Relaxed surfaces of Ca15S12As2Sb4Mg6 (C2/m)

Miller indices refer to the conventional cell with roughly a = 7.3 Å, b = 12.7 Å, c = 20.4 Å, beta = 96.9°. A slab's termination, or an adsorbate's site, needn't be the most stable one. Unless it was free, the lattice is the bulk crystal's, which may come from another functional.

A (102) slab (8 As, 60 Ca, 24 Mg, 48 S and 16 Sb atoms), relaxed in r2SCAN+rVV10 with the first 42 atoms held:
156
Lattice="12.7302 0 0 0 26.8415 0 0 0 26.4392" pbc="T T F"
Sb 2.146 10.317 11.209
Sb 10.585 10.317 11.209
S 6.365 10.654 11.436
S 0 13.852 12.56
Sb 4.219 14.189 12.787
Sb 8.511 14.189 12.787
Mg 2.032 12.594 13.001
Mg 10.699 12.594 13.001
Ca 2.179 16.611 13.199
Ca 6.365 16.578 13.187
Ca 10.551 16.611 13.199
As 0 18.428 13.162
S 4.268 18.476 13.158
S 8.462 18.476 13.158
Mg 6.365 12.661 13.281
Ca 2.1 20.525 13.301
Ca 6.365 20.541 13.275
Ca 10.63 20.525 13.301
S 0 22.524 13.342
S 4.226 22.512 13.353
S 8.504 22.512 13.353
Ca 2.123 24.506 13.41
Ca 6.365 24.506 13.41
Ca 10.607 24.506 13.41
Ca 2.1 1.645 13.519
Ca 6.365 1.629 13.545
Ca 10.63 1.645 13.519
Mg 6.365 9.509 13.539
S 0 26.488 13.478
S 4.226 26.5 13.467
S 8.504 26.5 13.467
Ca 2.179 5.559 13.622
Ca 6.365 5.592 13.633
Ca 10.551 5.559 13.622
As 0 3.742 13.658
S 4.268 3.694 13.662
S 8.462 3.694 13.662
Mg 2.032 9.576 13.819
Mg 10.699 9.576 13.819
Sb 4.219 7.981 14.033
Sb 8.511 7.981 14.033
S 0 8.318 14.26
As 0 22.933 7.422
Ca 6.365 21.466 7.623
S 4.254 23.039 7.551
S 8.476 23.039 7.551
Ca 2.179 21.338 7.729
Ca 10.551 21.338 7.729
S 0 0.12 7.826
S 4.25 0.099 7.803
S 8.481 0.099 7.803
Ca 2.09 25.073 7.813
Ca 10.64 25.073 7.813
S 0 4.039 7.949
S 4.214 4.071 7.909
S 8.516 4.071 7.909
As 0 8.209 7.917
Ca 6.365 25.134 7.853
Ca 2.125 2.1 7.984
Ca 6.365 2.129 7.995
Ca 10.605 2.1 7.984
Mg 6.365 14.382 8.009
Ca 2.07 6.013 8.082
Ca 6.365 6.03 8.079
Ca 10.66 6.013 8.082
S 4.337 8.197 8.124
S 8.394 8.197 8.124
Ca 2.243 9.93 8.117
Ca 10.487 9.93 8.117
Sb 4.248 12.679 8.079
Sb 8.482 12.679 8.079
Mg 2.086 14.29 8.15
Mg 10.644 14.29 8.15
Ca 6.365 10.027 8.43
S 0 13.203 8.588
Sb 2.157 16.722 9.388
Sb 10.573 16.722 9.388
S 6.365 16.346 9.565
Mg 4.303 15.129 10.188
Mg 8.427 15.129 10.188
As 6.365 20.612 10.217
Mg 0 15.217 10.391
Ca 4.231 18.778 10.443
Ca 8.5 18.778 10.443
Ca 0 18.858 10.401
S 2.154 20.719 10.353
S 10.576 20.719 10.353
Ca 0 22.815 10.504
Ca 4.256 22.791 10.548
Ca 8.474 22.791 10.548
Mg 0 11.881 10.623
S 2.132 24.709 10.557
S 6.365 24.715 10.558
S 10.599 24.709 10.557
S 6.365 1.849 10.71
S 2.148 1.862 10.692
S 10.582 1.862 10.692
Ca 0 26.769 10.68
Ca 4.235 26.756 10.681
Ca 8.495 26.756 10.681
Ca 0 3.864 10.816
Ca 4.266 3.881 10.806
Ca 8.464 3.881 10.806
S 2.08 5.948 10.844
S 10.65 5.948 10.844
As 6.365 5.964 10.849
Mg 4.316 11.973 10.85
Mg 8.414 11.973 10.85
Ca 4.181 7.781 10.926
Ca 8.549 7.781 10.926
Ca 0 7.869 10.874
S 6.365 11.392 15.308
Sb 2.169 11.861 15.684
Sb 10.561 11.861 15.684
Ca 0 14.245 15.701
S 2.048 16.207 15.901
S 10.682 16.207 15.901
Ca 4.138 14.362 15.965
Ca 8.592 14.362 15.965
As 6.365 16.175 16.048
Ca 0 18.336 15.999
Ca 4.29 18.345 16.001
Ca 8.44 18.345 16.001
S 6.365 20.298 16.047
S 2.147 20.269 16.101
S 10.584 20.269 16.101
Ca 0 22.331 16.102
Ca 4.243 22.344 16.107
Ca 8.488 22.344 16.107
Mg 4.364 10.131 16.188
Mg 8.366 10.131 16.188
S 2.105 24.219 16.213
S 6.365 24.186 16.19
S 10.625 24.219 16.213
Ca 0 26.259 16.221
S 2.107 1.284 16.338
S 10.623 1.284 16.338
Ca 4.245 26.272 16.255
Ca 8.485 26.272 16.255
Mg 0 6.902 16.373
Mg 0 10.298 16.386
As 6.365 1.337 16.5
Ca 0 3.155 16.467
Ca 4.28 3.224 16.467
Ca 8.45 3.224 16.467
Mg 4.314 6.954 16.652
Mg 8.416 6.954 16.652
S 6.365 5.558 16.898
Sb 2.139 5.334 17.08
Sb 10.591 5.334 17.08
S 0 8.734 18.17
Mg 2.072 7.612 18.608
Mg 10.658 7.612 18.608
Mg 6.365 7.401 18.748
Sb 4.274 9.102 18.733
Sb 8.456 9.102 18.733

A (001) slab (2 As, 15 Ca, 6 Mg, 12 S and 4 Sb atoms), relaxed in r2SCAN+rVV10:
39
Lattice="7.3295 0 0 -3.6647 6.3651 0 0 0 33.8989" pbc="T T F"
Mg 3.542 1.913 7.77
Mg -0.122 4.452 7.77
Mg 0.221 0 8.09
Sb 6.084 2.159 8.417
Sb 2.42 4.206 8.417
S 2.505 0 8.785
Ca 4.86 0 10.708
Ca 1.227 2.196 10.734
Ca 4.891 4.169 10.734
As 0.013 0 12.08
S 3.657 2.107 12.166
S -0.008 4.258 12.166
Ca 2.424 0 13.81
Ca 6.12 2.099 13.813
Ca 2.455 4.266 13.813
S 4.877 0 15.38
S 1.227 2.135 15.377
S 4.892 4.23 15.377
Ca 0 0 16.949
Ca 3.665 2.123 16.949
Ca 0 4.242 16.949
S 2.453 0 18.519
S -1.227 2.135 18.522
S 2.438 4.23 18.522
Ca 4.906 0 20.089
Ca 1.21 2.099 20.086
Ca -2.455 4.266 20.086
S 3.673 2.107 21.733
S 0.008 4.258 21.733
As 7.317 0 21.819
Ca 2.47 0 23.191
Ca -1.227 2.196 23.165
Ca 2.438 4.169 23.165
S 4.825 0 25.114
Sb 1.245 2.159 25.482
Sb -2.42 4.206 25.482
Mg 7.109 0 25.809
Mg 3.787 1.913 26.129
Mg 0.122 4.452 26.129

A (102) slab (8 As, 60 Ca, 24 Mg, 48 S and 16 Sb atoms), relaxed in r2SCAN+rVV10 with the first 44 atoms held:
156
Lattice="12.7302 0 0 0 26.8415 0 0 0 26.1592" pbc="T T F"
Mg 4.333 11.911 10.995
Mg 8.397 11.911 10.995
Sb 2.146 10.317 11.209
Sb 10.585 10.317 11.209
S 6.365 10.654 11.436
S 0 13.852 12.56
Sb 4.219 14.189 12.787
Sb 8.511 14.189 12.787
Mg 2.032 12.594 13.001
Mg 10.699 12.594 13.001
Ca 2.179 16.611 13.199
Ca 6.365 16.578 13.187
Ca 10.551 16.611 13.199
As 0 18.428 13.162
S 4.268 18.476 13.158
S 8.462 18.476 13.158
Mg 6.365 12.661 13.281
Ca 2.1 20.525 13.301
Ca 6.365 20.541 13.275
Ca 10.63 20.525 13.301
S 0 22.524 13.342
S 4.226 22.512 13.353
S 8.504 22.512 13.353
Ca 2.123 24.506 13.41
Ca 6.365 24.506 13.41
Ca 10.607 24.506 13.41
Ca 2.1 1.645 13.519
Ca 6.365 1.629 13.545
Ca 10.63 1.645 13.519
Mg 6.365 9.509 13.539
S 0 26.488 13.478
S 4.226 26.5 13.467
S 8.504 26.5 13.467
Ca 2.179 5.559 13.622
Ca 6.365 5.592 13.633
Ca 10.551 5.559 13.622
As 0 3.742 13.658
S 4.268 3.694 13.662
S 8.462 3.694 13.662
Mg 2.032 9.576 13.819
Mg 10.699 9.576 13.819
Sb 4.219 7.981 14.033
Sb 8.511 7.981 14.033
S 0 8.318 14.26
As 0 22.886 7.425
Ca 6.365 21.393 7.54
S 4.261 23.046 7.586
S 8.469 23.046 7.586
Mg 6.365 18.08 7.66
Ca 2.217 21.308 7.685
Ca 10.513 21.308 7.685
S 0 0.102 7.825
S 4.25 0.09 7.809
S 8.48 0.09 7.809
Ca 2.093 25.044 7.811
Ca 10.637 25.044 7.811
S 4.211 4.061 7.91
S 8.519 4.061 7.91
As 0 8.197 7.928
Mg 6.365 14.247 7.917
Ca 6.365 25.102 7.857
Ca 2.127 2.077 7.982
Ca 6.365 2.107 7.994
Ca 10.603 2.077 7.982
S 0 4.028 7.95
Ca 2.071 5.991 8.082
Ca 6.365 6.011 8.069
Ca 10.659 5.991 8.082
S 4.339 8.19 8.123
S 8.391 8.19 8.123
Ca 2.245 9.91 8.112
Ca 10.485 9.91 8.112
Mg 2.077 14.303 8.107
Mg 10.653 14.303 8.107
Sb 4.209 12.641 8.174
Sb 8.521 12.641 8.174
Ca 6.365 10.018 8.434
S 0 13.209 8.572
Sb 2.167 16.713 9.393
Sb 10.564 16.713 9.393
S 6.365 16.249 9.494
Mg 4.266 15.046 10.15
Mg 8.464 15.046 10.15
As 6.365 20.552 10.199
S 2.129 20.742 10.349
S 10.601 20.742 10.349
Mg 0 15.213 10.38
Ca 0 18.865 10.39
Ca 4.137 18.846 10.477
Ca 8.593 18.846 10.477
Ca 0 22.817 10.485
Ca 4.264 22.794 10.527
Ca 8.467 22.794 10.527
Mg 0 11.879 10.604
S 2.131 24.71 10.563
S 6.365 24.709 10.571
S 10.599 24.71 10.563
S 6.365 1.842 10.712
S 2.142 1.86 10.694
S 10.588 1.86 10.694
Ca 4.232 26.75 10.68
Ca 8.498 26.75 10.68
Ca 0 26.758 10.675
Ca 0 3.852 10.811
Ca 4.269 3.868 10.811
Ca 8.461 3.868 10.811
S 2.077 5.942 10.846
S 10.653 5.942 10.846
As 6.365 5.958 10.836
Ca 4.182 7.761 10.921
Ca 8.549 7.761 10.921
Ca 0 7.855 10.875
S 6.365 11.445 15.282
Sb 2.172 11.839 15.711
Sb 10.558 11.839 15.711
Ca 0 14.248 15.706
S 2.047 16.193 15.9
S 10.683 16.193 15.9
Ca 4.148 14.358 15.967
Ca 8.582 14.358 15.967
As 6.365 16.176 16.046
Ca 0 18.343 15.999
Ca 4.292 18.353 16.002
Ca 8.438 18.353 16.002
S 6.365 20.291 16.049
Mg 4.417 10.138 16.089
Mg 8.313 10.138 16.089
S 2.146 20.265 16.102
S 10.584 20.265 16.102
Ca 0 22.347 16.099
Ca 4.244 22.353 16.105
Ca 8.486 22.353 16.105
S 2.102 24.232 16.216
S 6.365 24.176 16.19
S 10.628 24.232 16.216
Ca 0 26.293 16.223
S 2.093 1.335 16.347
S 10.637 1.335 16.347
Ca 4.236 26.279 16.256
Ca 8.494 26.279 16.256
Ca 4.319 3.233 16.445
Ca 8.411 3.233 16.445
Mg 0 6.932 16.44
Mg 0 10.263 16.399
As 6.365 1.297 16.5
Ca 0 3.225 16.49
S 6.365 5.269 16.487
Mg 4.613 6.901 16.709
Mg 8.117 6.901 16.709
Sb 2.221 5.464 17.095
Sb 10.509 5.464 17.095
S 0 8.752 18.28
Mg 2.311 7.736 18.581
Mg 10.419 7.736 18.581
Sb 4.895 9.124 18.618
Sb 7.835 9.124 18.618

A (13-5) slab (8 As, 60 Ca, 24 Mg, 48 S and 16 Sb atoms), relaxed in r2SCAN+rVV10 with the first 42 atoms held:
156
Lattice="12.7039 0 0 4.1896 26.8598 0 0 0 26.3336" pbc="T T F"
Sb 10.522 25.881 11.196
Sb 14.732 25.907 11.228
S 6.309 25.595 11.485
S 4.153 22.35 12.553
Sb 8.434 22.038 12.81
Sb 12.644 22.064 12.842
Mg 14.851 23.636 13.028
Mg 10.526 23.735 13.148
S 4.184 17.777 13.217
S 8.443 17.75 13.185
As 12.636 17.78 13.166
Ca 6.34 19.6 13.205
Ca 14.77 19.654 13.218
Mg 6.186 23.453 13.168
Ca 6.305 15.676 13.299
Ca 10.554 15.701 13.322
Ca 14.752 15.7 13.328
Ca 10.517 19.664 13.282
Ca 2.073 11.715 13.434
Ca 6.308 11.714 13.433
Ca 10.543 11.713 13.432
S 4.174 13.714 13.382
S 8.431 13.708 13.378
S 12.661 13.695 13.359
Ca 2.061 7.727 13.544
Ca 10.568 7.728 13.538
S 4.185 9.72 13.489
S 8.442 9.714 13.484
S 12.659 9.733 13.508
Ca 2.098 3.764 13.585
Ca 10.549 3.774 13.649
S 8.432 5.651 13.649
Ca 6.311 7.752 13.567
Ca 6.276 3.828 13.661
As 12.684 5.648 13.701
S 4.173 5.678 13.682
Mg 6.28 26.552 13.719
Mg 10.619 26.834 13.699
Mg 14.659 26.652 13.839
Sb 12.675 1.364 14.024
Sb 4.182 1.39 14.056
S 8.463 1.078 14.313
As 12.679 13.27 7.423
S 4.224 13.204 7.586
S 8.397 13.167 7.572
Ca 6.322 14.812 7.688
Ca 10.48 14.824 7.692
Ca 14.845 14.885 7.748
S 4.209 9.281 7.821
S 8.432 9.278 7.824
S 12.676 9.259 7.848
Ca 2.065 11.146 7.834
Ca 10.582 11.133 7.836
S 4.206 5.313 7.929
S 8.468 5.304 7.917
Ca 6.315 11.102 7.875
S 8.408 1.106 8.031
As 12.741 1.241 7.997
S 12.675 5.343 7.98
Ca 2.091 7.278 8.007
Ca 6.328 7.261 8.015
Ca 10.56 7.277 8.004
Mg 6.291 21.927 7.997
S 4.171 1.188 8.118
Ca 2.08 3.362 8.095
Ca 6.341 3.371 8.1
Ca 10.606 3.366 8.099
Sb 8.497 23.539 8.065
Sb 4.115 23.57 8.098
Ca 14.841 26.292 8.141
Mg 10.544 21.806 8.226
Mg 14.705 21.891 8.16
Ca 6.286 26.2 8.219
Ca 10.405 26.304 8.193
S 12.595 22.935 8.596
Sb 14.768 19.473 9.42
Sb 6.292 19.573 9.465
S 10.48 19.769 9.62
Mg 8.428 21.089 10.242
As 6.341 15.558 10.312
S 10.526 15.58 10.286
Mg 4.175 21.209 10.259
S 14.79 15.485 10.378
Ca 12.671 17.351 10.421
Mg 12.584 20.873 10.366
Ca 12.678 13.405 10.515
Ca 4.185 17.419 10.489
Ca 8.465 17.486 10.45
S 2.091 11.506 10.58
S 6.316 11.48 10.586
S 10.542 11.525 10.577
Ca 4.225 13.425 10.577
Ca 8.402 13.427 10.571
S 2.107 7.51 10.716
S 6.317 7.521 10.734
S 10.54 7.516 10.714
Ca 4.195 9.458 10.703
Ca 8.438 9.458 10.702
Ca 12.674 9.455 10.705
S 2.097 3.418 10.836
Ca 4.227 5.487 10.826
Ca 8.428 5.487 10.826
Ca 12.676 5.517 10.839
Mg 12.638 24.154 10.765
Mg 4.263 24.426 10.766
Ca 4.225 1.546 10.942
Ca 8.45 1.488 10.887
Ca 12.64 1.585 10.904
As 6.36 3.405 10.884
S 10.52 3.416 10.864
Mg 8.328 24.257 10.851
S 10.497 24.805 15.348
Sb 6.31 24.408 15.731
Sb 14.747 24.372 15.715
S 14.788 20.002 15.946
Ca 12.767 21.873 15.924
Ca 4.214 17.882 16.031
Ca 8.367 17.88 16.029
Ca 12.655 17.87 16.017
As 6.271 19.991 16.018
S 10.576 20.109 16.024
Ca 8.34 21.921 15.975
Ca 4.19 21.971 15.952
Ca 4.192 13.879 16.133
Ca 8.417 13.881 16.132
Ca 12.655 13.885 16.121
S 6.306 15.913 16.08
S 14.776 15.94 16.131
S 10.518 15.96 16.123
Ca 12.654 9.962 16.25
S 2.054 11.984 16.239
S 6.305 12.034 16.217
S 10.554 11.998 16.238
Mg 8.49 26.118 16.217
Ca 4.19 9.955 16.278
Ca 8.41 9.956 16.274
Mg 12.503 25.914 16.316
Mg 4.179 26.139 16.271
S 2.04 8.041 16.407
S 10.59 8.096 16.362
Mg 12.723 2.661 16.459
Ca 4.145 6.141 16.487
Ca 8.441 6.212 16.469
Ca 12.674 6.187 16.494
As 6.279 8.059 16.49
Mg 8.432 2.258 16.623
Mg 4.161 2.425 16.669
S 2.098 3.887 16.983
Sb 6.331 4.003 17.031
Sb 10.523 4.054 17.165
S 12.74 0.783 18.174
Mg 10.604 1.739 18.643
Mg 2.036 1.967 18.614
Sb 8.47 0.139 18.784
Sb 4.096 0.308 18.771
Mg 6.336 1.824 18.795
